Relaxed structures from a DFT study of these cases:
- Co (P63/mmc)
- pseudomorphic Co on Os(0001)

They can include metastable forms and reference structures, such as a clean host or a free molecule. Learned potentials proposed many of the starting structures, and made any amorphous part.

Whole layers (CoOs8, net moment 2 μB), relaxed in r2SCAN+rVV10 with the first 2 atoms held:
9
Lattice="2.7307 0 0 1.3654 2.3649 0 0 0 37.1" pbc="T T F"
Os 0 0 2
Os 2.731 1.577 4.155
Os 4.095 2.364 6.297
Os 2.728 1.576 8.469
Os 4.092 2.363 10.616
Os 2.726 1.574 12.768
Os 4.091 2.362 14.934
Os 2.73 1.577 17.052
Co 4.082 2.357 19.048

Whole layers (CoOs8, net moment 2 μB), relaxed in r2SCAN+rVV10 with the first 2 atoms held:
9
Lattice="2.7307 0 0 1.3654 2.3649 0 0 0 37.1" pbc="T T F"
Os 0 0 2
Os 2.731 1.577 4.155
Os 1.365 2.364 6.297
Os 2.731 1.575 8.463
Os 1.365 2.363 10.617
Os 2.731 1.575 12.773
Os 2.731 0.001 14.918
Os 2.731 1.582 17.061
Co 1.365 0.77 19.098

Whole layers (CoOs8, net moment 1.7 μB), relaxed in PBEsol with the first 2 atoms held:
9
Lattice="2.7284 0 0 1.3642 2.3629 0 0 0 37.0688" pbc="T T F"
Os 0 0 1.998
Os 2.728 1.575 4.151
Os 4.091 2.362 6.293
Os 2.726 1.574 8.465
Os 4.089 2.361 10.611
Os 2.723 1.573 12.761
Os 4.087 2.36 14.927
Os 2.722 1.572 17.055
Co 4.086 2.36 18.995

Whole layers (CoOs8, net moment 1.7 μB), relaxed in rev-vdW-DF2 with the first 2 atoms held:
9
Lattice="2.7462 0 0 1.3731 2.3783 0 0 0 37.3107" pbc="T T F"
Os 0 0 2.011
Os 2.746 1.585 4.178
Os 0 0 6.333
Os 2.747 1.586 8.518
Os 0 0 10.677
Os 2.747 1.586 12.841
Os 0 0 15.021
Os 2.747 1.586 17.16
Co 0 0 19.123

Whole layers (CoOs8, net moment 1.8 μB), relaxed in RPBE with the first 2 atoms held:
9
Lattice="2.7636 0 0 1.3818 2.3934 0 0 0 37.5471" pbc="T T F"
Os 0 0 2.024
Os 2.764 1.596 4.205
Os 0.001 0 6.372
Os 2.765 1.596 8.571
Os 0.002 0.001 10.743
Os 2.766 1.597 12.92
Os 0.003 0.001 15.112
Os 2.767 1.597 17.261
Co 0.003 0.002 19.257

Whole layers (Co2Os8, net moment 4 μB), relaxed in r2SCAN+rVV10 with the first 2 atoms held:
10
Lattice="2.7307 0 0 1.3654 2.3649 0 0 0 37.1" pbc="T T F"
Os 0 0 2
Os 2.731 1.577 4.155
Os 2.731 0 6.298
Os 2.73 1.577 8.468
Os 2.73 0.001 10.614
Os 2.73 1.578 12.77
Os 2.731 0.001 14.931
Os 2.732 1.577 17.046
Co 2.716 0.01 19.119
Co 1.376 0.784 20.874

Whole layers (Co2Os8, net moment 3.8 μB), relaxed in r2SCAN+rVV10 with the first 2 atoms held:
10
Lattice="2.7307 0 0 1.3654 2.3649 0 0 0 37.1" pbc="T T F"
Os 0 0 2
Os 2.731 1.577 4.155
Os 0 0 6.298
Os 2.729 1.576 8.467
Os 0 0 10.616
Os 2.732 1.577 12.771
Os 0.003 0.002 14.928
Os 2.734 1.579 17.049
Co 4.085 2.359 19.105
Co 2.748 1.587 20.875

Whole layers (Co2Os8, net moment 3.3 μB), relaxed in PBEsol with the first 2 atoms held:
10
Lattice="2.7284 0 0 1.3642 2.3629 0 0 0 37.0688" pbc="T T F"
Os 0 0 1.998
Os 2.728 1.575 4.151
Os 0 0 6.294
Os 2.728 1.575 8.462
Os 4.092 2.362 10.613
Os 2.728 1.575 12.767
Os 4.091 2.362 14.924
Os 2.727 1.574 17.053
Co 4.091 2.362 19.072
Co 2.726 1.574 20.845

Whole layers (Co2Os8, net moment 3.3 μB), relaxed in rev-vdW-DF2 with the first 2 atoms held:
10
Lattice="2.7462 0 0 1.3731 2.3783 0 0 0 37.3107" pbc="T T F"
Os 0 0 2.011
Os 2.746 1.585 4.178
Os 0 0 6.334
Os 2.746 1.585 8.515
Os 0 0 10.679
Os 2.746 1.585 12.846
Os 0 0 15.016
Os 2.746 1.585 17.157
Co 0 0 19.196
Co 2.746 1.585 20.988

Whole layers (Co2Os8, net moment 3.4 μB), relaxed in RPBE with the first 2 atoms held:
10
Lattice="2.7636 0 0 1.3818 2.3934 0 0 0 37.5471" pbc="T T F"
Os 0 0 2.024
Os 2.764 1.596 4.205
Os 0.001 0 6.373
Os 2.766 1.596 8.568
Os 0.003 0.001 10.743
Os 2.767 1.597 12.925
Os 0.004 0.002 15.108
Os 2.768 1.597 17.257
Co 0.005 0.002 19.337
Co 2.769 1.598 21.17

Whole layers (Co3Os8, net moment 5.7 μB), relaxed in r2SCAN+rVV10 with the first 2 atoms held:
11
Lattice="2.7307 0 0 1.3654 2.3649 0 0 0 37.1" pbc="T T F"
Os 0 0 2
Os 2.731 1.577 4.155
Os 4.095 2.365 6.298
Os 2.729 1.576 8.468
Os 4.093 2.364 10.616
Os 2.727 1.575 12.772
Os 4.09 2.362 14.931
Os 2.723 1.573 17.049
Co 4.087 2.361 19.103
Co 2.741 1.584 20.958
Co 4.085 2.36 22.732

Whole layers (Co3Os8, net moment 5.9 μB), relaxed in r2SCAN+rVV10 with the first 2 atoms held:
11
Lattice="2.7307 0 0 1.3654 2.3649 0 0 0 37.1" pbc="T T F"
Os 0 0 2
Os 2.731 1.577 4.155
Os 0 0 6.298
Os 2.731 1.577 8.467
Os 0.001 0.001 10.616
Os 2.732 1.577 12.77
Os 0.001 0.001 14.929
Os 2.732 1.577 17.051
Co 4.096 2.365 19.097
Co 2.745 1.585 20.955
Co 1.372 0.792 22.703

Whole layers (Co3Os8, net moment 5.1 μB), relaxed in PBEsol with the first 2 atoms held:
11
Lattice="2.7284 0 0 1.3642 2.3629 0 0 0 37.0688" pbc="T T F"
Os 0 0 1.998
Os 2.728 1.575 4.151
Os 4.092 2.363 6.293
Os 2.728 1.575 8.463
Os 4.092 2.362 10.614
Os 2.727 1.575 12.764
Os 4.091 2.362 14.926
Os 2.727 1.575 17.055
Co 4.091 2.363 19.049
Co 2.727 1.575 20.94
Co 1.363 0.788 22.704

Whole layers (Co3Os8, net moment 5.1 μB), relaxed in rev-vdW-DF2 with the first 2 atoms held:
11
Lattice="2.7462 0 0 1.3731 2.3783 0 0 0 37.3107" pbc="T T F"
Os 0 0 2.011
Os 2.746 1.585 4.178
Os 0 0 6.332
Os 2.746 1.585 8.516
Os 2.746 0 10.679
Os 2.746 1.585 12.842
Os 2.746 0 15.016
Os 2.746 1.585 17.157
Co 2.746 0 19.17
Co 2.746 1.586 21.077
Co 1.373 0.793 22.862

Whole layers (Co3Os8, net moment 5.3 μB), relaxed in RPBE with the first 2 atoms held:
11
Lattice="2.7636 0 0 1.3818 2.3934 0 0 0 37.5471" pbc="T T F"
Os 0 0 2.024
Os 2.764 1.596 4.205
Os 2.763 0 6.372
Os 2.763 1.595 8.569
Os 4.144 2.393 10.744
Os 2.762 1.595 12.922
Os 4.144 2.393 15.109
Os 2.762 1.595 17.259
Co 4.144 2.393 19.311
Co 2.762 1.595 21.27
Co 1.38 0.797 23.096

Whole layers (CoOs8, net moment 2 μB), relaxed in r2SCAN+rVV10 with the first 2 atoms held:
9
Lattice="2.7307 0 0 1.3654 2.3649 0 0 0 37.1" pbc="T T F"
Os 0 0 2
Os 2.731 1.577 4.155
Os 0 0 6.293
Os 2.731 1.577 8.464
Os 2.73 0 10.624
Os 2.73 1.577 12.766
Os 2.73 0 14.899
Co 2.73 1.577 16.958
Os 2.73 0 18.909

Whole layers (CoOs8, net moment 2.1 μB), relaxed in r2SCAN+rVV10 with the first 2 atoms held:
9
Lattice="2.7307 0 0 1.3654 2.3649 0 0 0 37.1" pbc="T T F"
Os 0 0 2
Os 2.731 1.577 4.155
Os 0 0 6.294
Os 2.731 1.577 8.46
Os 0 0 10.627
Os 2.731 1.577 12.772
Os 0 0 14.888
Co 2.731 1.577 16.985
Os 1.365 0.788 18.947

Whole layers (CoOs8, net moment 1.3 μB), relaxed in PBEsol with the first 2 atoms held:
9
Lattice="2.7284 0 0 1.3642 2.3629 0 0 0 37.0688" pbc="T T F"
Os 0 0 1.998
Os 2.728 1.575 4.151
Os 1.365 2.363 6.29
Os 2.729 1.575 8.462
Os 1.366 2.362 10.616
Os 2.73 1.574 12.762
Os 1.367 2.362 14.901
Co 2.731 1.574 16.925
Os 1.367 2.361 18.854

Whole layers (CoOs8, net moment 1.4 μB), relaxed in rev-vdW-DF2 with the first 2 atoms held:
9
Lattice="2.7462 0 0 1.3731 2.3783 0 0 0 37.3107" pbc="T T F"
Os 0 0 2.011
Os 2.746 1.585 4.178
Os 0 0 6.33
Os 2.746 1.585 8.516
Os 0 0 10.683
Os 2.746 1.585 12.842
Os 0 0 14.993
Co 2.746 1.585 17.034
Os 0 0 18.978

Whole layers (CoOs8, net moment 1.7 μB), relaxed in RPBE with the first 2 atoms held:
9
Lattice="2.7636 0 0 1.3818 2.3934 0 0 0 37.5471" pbc="T T F"
Os 0 0 2.024
Os 2.764 1.596 4.205
Os 2.763 0 6.369
Os 2.763 1.596 8.567
Os 2.763 0 10.75
Os 2.763 1.596 12.92
Os 2.763 0.001 15.079
Co 2.762 1.596 17.164
Os 2.762 0.001 19.14
